Relaxed surfaces of TiCuH (P4/nmm)

Miller indices refer to the conventional cell with roughly a = 3.0 Å, c = 6.7 Å. A slab's termination, or an adsorbate's site, needn't be the most stable one. Unless it was free, the lattice is the bulk crystal's, which may come from another functional.

A (102) slab (16 Cu, 16 H and 16 Ti atoms), relaxed in RPBE:
48
Lattice="3.0318 0 0 0 18.4736 0 0 0 22.7048" pbc="T T F"
H 0 6.582 7.203
H 0 15.819 7.203
Cu 1.516 2.459 7.771
Cu 1.516 11.695 7.771
Ti 0 4.723 7.859
Ti 0 13.96 7.859
Cu 0 0.403 7.971
Cu 0 9.64 7.971
Ti 1.516 7.407 8.175
Ti 1.516 16.643 8.175
H 1.516 5.573 8.562
H 1.516 14.81 8.562
H 0 4.608 9.724
H 0 13.845 9.724
Cu 1.516 0.444 9.961
Ti 0 2.705 9.967
Cu 1.516 9.681 9.961
Ti 0 11.942 9.967
Cu 0 7.705 10.364
Cu 0 16.942 10.364
Ti 1.516 5.486 10.526
Ti 1.516 14.723 10.526
H 1.516 3.591 10.807
H 1.516 12.827 10.807
H 0 2.661 11.898
H 0 11.898 11.898
Ti 0 0.765 12.179
Ti 0 10.002 12.179
Cu 1.516 7.783 12.341
Cu 1.516 17.02 12.341
Ti 1.516 3.546 12.738
Cu 0 5.807 12.743
Ti 1.516 12.783 12.738
Cu 0 15.044 12.743
H 1.516 1.643 12.981
H 1.516 10.88 12.981
H 0 0.679 14.143
H 0 9.915 14.143
Ti 0 8.082 14.53
Ti 0 17.318 14.53
Cu 1.516 5.848 14.733
Cu 1.516 15.085 14.733
Ti 1.516 1.528 14.846
Ti 1.516 10.765 14.846
Cu 0 3.793 14.934
Cu 0 13.03 14.934
H 1.516 8.906 15.502
H 1.516 18.143 15.502

A (102) slab with H added as an adsorbate (32 Cu, 33 H and 32 Ti atoms), relaxed in RPBE with the first 48 atoms held:
97
Lattice="6.0637 0 0 0 18.4736 0 0 0 22.7048" pbc="T T F"
H 0 6.582 5.953
H 3.032 6.582 5.953
H 0 15.819 5.953
H 3.032 15.819 5.953
Cu 1.516 2.459 6.521
Cu 4.548 2.459 6.521
Cu 1.516 11.695 6.521
Cu 4.548 11.695 6.521
Ti 0 4.723 6.609
Ti 3.032 4.723 6.609
Ti 0 13.96 6.609
Ti 3.032 13.96 6.609
Cu 0 0.403 6.721
Cu 3.032 0.403 6.721
Cu 0 9.64 6.721
Cu 3.032 9.64 6.721
Ti 1.516 7.407 6.925
Ti 4.548 7.407 6.925
Ti 1.516 16.643 6.925
Ti 4.548 16.643 6.925
H 1.516 5.573 7.312
H 4.548 5.573 7.312
H 1.516 14.81 7.312
H 4.548 14.81 7.312
H 0 4.608 8.474
H 3.032 4.608 8.474
H 0 13.845 8.474
H 3.032 13.845 8.474
Cu 1.516 0.444 8.711
Cu 4.548 0.444 8.711
Ti 0 2.705 8.717
Ti 3.032 2.705 8.717
Cu 1.516 9.681 8.711
Cu 4.548 9.681 8.711
Ti 0 11.942 8.717
Ti 3.032 11.942 8.717
Cu 0 7.705 9.114
Cu 3.032 7.705 9.114
Cu 0 16.942 9.114
Cu 3.032 16.942 9.114
Ti 1.516 5.486 9.276
Ti 4.548 5.486 9.276
Ti 1.516 14.723 9.276
Ti 4.548 14.723 9.276
H 1.516 3.591 9.557
H 4.548 3.591 9.557
H 1.516 12.827 9.557
H 4.548 12.827 9.557
H 0 11.899 10.65
H 3.032 11.895 10.65
H 0 2.663 10.651
H 3.032 2.662 10.654
Ti 0 0.769 10.938
Ti 3.032 0.768 10.944
Ti 0 9.999 10.923
Ti 3.032 9.996 10.928
Cu 1.516 7.78 11.092
Cu 4.548 7.78 11.092
Cu 1.516 17.018 11.083
Cu 4.547 17.018 11.083
Ti 1.515 3.548 11.489
Ti 4.549 3.548 11.489
Cu 0 5.807 11.469
Cu 3.032 5.809 11.497
Ti 1.517 12.78 11.492
Ti 4.547 12.78 11.492
Cu 0 15.035 11.493
Cu 3.032 15.043 11.485
H 1.517 10.874 11.73
H 4.547 10.874 11.73
H 1.512 1.648 11.755
H 4.552 1.648 11.755
H 0 0.643 12.885
H 3.032 0.691 12.925
H 0 9.905 12.884
H 3.032 9.89 12.889
Ti 0 8.074 13.269
Ti 3.032 8.053 13.284
Ti 0 17.267 13.254
Ti 3.032 17.321 13.271
Cu 1.488 5.823 13.469
Cu 4.575 5.823 13.469
Cu 1.53 15.063 13.48
Cu 4.534 15.063 13.48
Ti 1.493 1.531 13.627
Ti 4.571 1.531 13.627
Ti 1.516 10.743 13.594
Ti 4.547 10.743 13.594
Cu 3.032 3.79 13.656
Cu 0 13.013 13.687
Cu 3.032 13.001 13.694
Cu 0 3.79 13.762
H 1.496 18.125 14.241
H 4.568 18.125 14.241
H 1.516 8.884 14.251
H 4.548 8.884 14.251
H 0 2.189 14.67

A (102) slab with H added as an adsorbate (32 Cu, 33 H and 32 Ti atoms), relaxed in RPBE with the first 48 atoms held:
97
Lattice="6.0637 0 0 0 18.4736 0 0 0 22.7048" pbc="T T F"
H 0 6.582 5.953
H 3.032 6.582 5.953
H 0 15.819 5.953
H 3.032 15.819 5.953
Cu 1.516 2.459 6.521
Cu 4.548 2.459 6.521
Cu 1.516 11.695 6.521
Cu 4.548 11.695 6.521
Ti 0 4.723 6.609
Ti 3.032 4.723 6.609
Ti 0 13.96 6.609
Ti 3.032 13.96 6.609
Cu 0 0.403 6.721
Cu 3.032 0.403 6.721
Cu 0 9.64 6.721
Cu 3.032 9.64 6.721
Ti 1.516 7.407 6.925
Ti 4.548 7.407 6.925
Ti 1.516 16.643 6.925
Ti 4.548 16.643 6.925
H 1.516 5.573 7.312
H 4.548 5.573 7.312
H 1.516 14.81 7.312
H 4.548 14.81 7.312
H 0 4.608 8.474
H 3.032 4.608 8.474
H 0 13.845 8.474
H 3.032 13.845 8.474
Cu 1.516 0.444 8.711
Cu 4.548 0.444 8.711
Ti 0 2.705 8.717
Ti 3.032 2.705 8.717
Cu 1.516 9.681 8.711
Cu 4.548 9.681 8.711
Ti 0 11.942 8.717
Ti 3.032 11.942 8.717
Cu 0 7.705 9.114
Cu 3.032 7.705 9.114
Cu 0 16.942 9.114
Cu 3.032 16.942 9.114
Ti 1.516 5.486 9.276
Ti 4.548 5.486 9.276
Ti 1.516 14.723 9.276
Ti 4.548 14.723 9.276
H 1.516 3.591 9.557
H 4.548 3.591 9.557
H 1.516 12.827 9.557
H 4.548 12.827 9.557
H 3.032 2.661 10.65
H 0 11.891 10.645
H 3.032 11.896 10.648
H 0 2.66 10.651
Ti 0 0.765 10.932
Ti 3.032 0.76 10.927
Ti 0 9.994 10.924
Ti 3.032 9.997 10.925
Cu 1.523 7.77 11.103
Cu 4.54 7.77 11.103
Cu 1.514 17.015 11.087
Cu 4.549 17.015 11.087
Cu 0 5.805 11.442
Ti 1.518 3.554 11.49
Ti 4.546 3.554 11.49
Ti 1.515 12.779 11.486
Ti 4.549 12.779 11.486
Cu 0 15.038 11.494
Cu 3.032 15.039 11.494
Cu 3.032 5.794 11.574
H 1.518 1.646 11.731
H 4.546 1.646 11.731
H 1.514 10.876 11.728
H 4.55 10.876 11.728
H 0 0.67 12.894
H 3.032 0.664 12.884
H 0 9.912 12.883
H 3.032 9.935 12.888
Ti 0 8.08 13.305
Ti 3.032 8.111 13.27
Ti 0 17.306 13.274
Ti 3.032 17.306 13.272
Cu 1.453 5.847 13.52
Cu 4.611 5.847 13.52
Cu 1.513 15.075 13.485
Cu 4.551 15.075 13.485
Ti 1.524 1.515 13.596
Ti 4.54 1.515 13.596
Ti 1.509 10.759 13.593
Ti 4.554 10.759 13.593
Cu 0 3.721 13.685
Cu 3.032 3.813 13.667
Cu 0 13.021 13.686
Cu 3.032 13.025 13.681
H 1.517 18.13 14.246
H 4.546 18.13 14.246
H 1.521 8.914 14.26
H 4.542 8.914 14.26
H 0 6.446 14.395
